Relaxed crystal structures

Na2MnBr2Cl2 (Cmmm), relaxed in r2SCAN:
{"group": "Cmmm", "cell": {"a": 7.878, "b": 11.738, "c": 3.904}, "sites": [["Na", "4e", 0.25, 0.25, 0], ["Mn", "2c", 0.5, 0, 0.5], ["Br", "4g", 0.2614, 0, 0], ["Cl", "4j", 0, 0.2825, 0.5]]}

Na2Mn3Cl8 (R-3m), relaxed in r2SCAN:
{"group": "R-3m", "cell": {"a": 7.426, "c": 19.582}, "sites": [["Na", "6c", 0, 0, 0.1584], ["Mn", "9e", 0.5, 0, 0], ["Cl", "6c", 0, 0, 0.4047], ["Cl", "18h", 0.8252, 0.1748, 0.0729]]}

Mn7Cl12 (R-3), relaxed in r2SCAN:
{"group": "R-3", "cell": {"a": 12.93, "c": 8.948}, "sites": [["Mn", "3b", 0, 0, 0.5], ["Mn", "18f", 0.1733, 0.1269, 0.1563], ["Cl", "18f", 0.3025, 0.0813, 0.006], ["Cl", "18f", 0.0513, 0.1727, 0.3256]]}

NaMnCl3 (Pnma), relaxed in r2SCAN:
{"group": "Pnma", "cell": {"a": 6.942, "b": 9.588, "c": 6.53}, "sites": [["Na", "4c", 0.0856, 0.25, 0.9691], ["Mn", "4b", 0, 0, 0.5], ["Cl", "4c", 0.4626, 0.25, 0.1246], ["Cl", "8d", 0.3083, 0.0621, 0.6861]]}

MnCl2 (P-31m), relaxed in r2SCAN:
{"group": "P-31m", "cell": {"a": 6.28, "c": 5.714}, "sites": [["Mn", "1a", 0, 0, 0], ["Mn", "2d", "1/3", "2/3", 0.5], ["Cl", "6k", 0.3357, 0, 0.2512]]}

MnBr2 (P-31m), relaxed in r2SCAN:
{"group": "P-31m", "cell": {"a": 6.646, "c": 6.086}, "sites": [["Mn", "1a", 0, 0, 0], ["Mn", "2d", "1/3", "2/3", 0.5], ["Br", "6k", 0.3371, 0, 0.2497]]}

MnCl2 (I-42d), relaxed in r2SCAN:
{"group": "I-42d", "cell": {"a": 5.53, "c": 10.869}, "sites": [["Mn", "4a", 0, 0, 0], ["Cl", "8d", 0.2419, 0.25, 0.125]]}

Mn2Cl5 (C2/c), relaxed in r2SCAN:
{"group": "C2/c", "cell": {"a": 6.816, "b": 11.724, "c": 9.043, "beta": 113.93}, "sites": [["Mn", "4b", 0, 0.5, 0], ["Mn", "4e", 0, 0.2419, 0.25], ["Cl", "4e", 0, 0.5784, 0.25], ["Cl", "8f", 0.1733, 0.1078, 0.4603], ["Cl", "8f", 0.2056, 0.3473, 0.1352]]}

Mn5Cl6 (P-31m), relaxed in r2SCAN:
{"group": "P-31m", "cell": {"a": 6.382, "c": 10.648}, "sites": [["Mn", "2c", "1/3", "2/3", 0], ["Mn", "2e", 0, 0, 0.2439], ["Mn", "1b", 0, 0, 0.5], ["Cl", "6k", 0.3509, 0, 0.1357]]}

Na2Mn3Cl8 (C2/m), relaxed in r2SCAN:
{"group": "C2/m", "cell": {"a": 12.744, "b": 7.579, "c": 7.759, "beta": 121.91}, "sites": [["Mn", "2a", 0, 0, 0], ["Mn", "4i", 0.3722, 0, 0.0922], ["Na", "4f", 0.25, 0.25, 0.5], ["Cl", "4i", 0.2452, 0, 0.7427], ["Cl", "4i", 0.2376, 0, 0.2262], ["Cl", "8j", 0.9932, 0.2395, 0.2241]]}
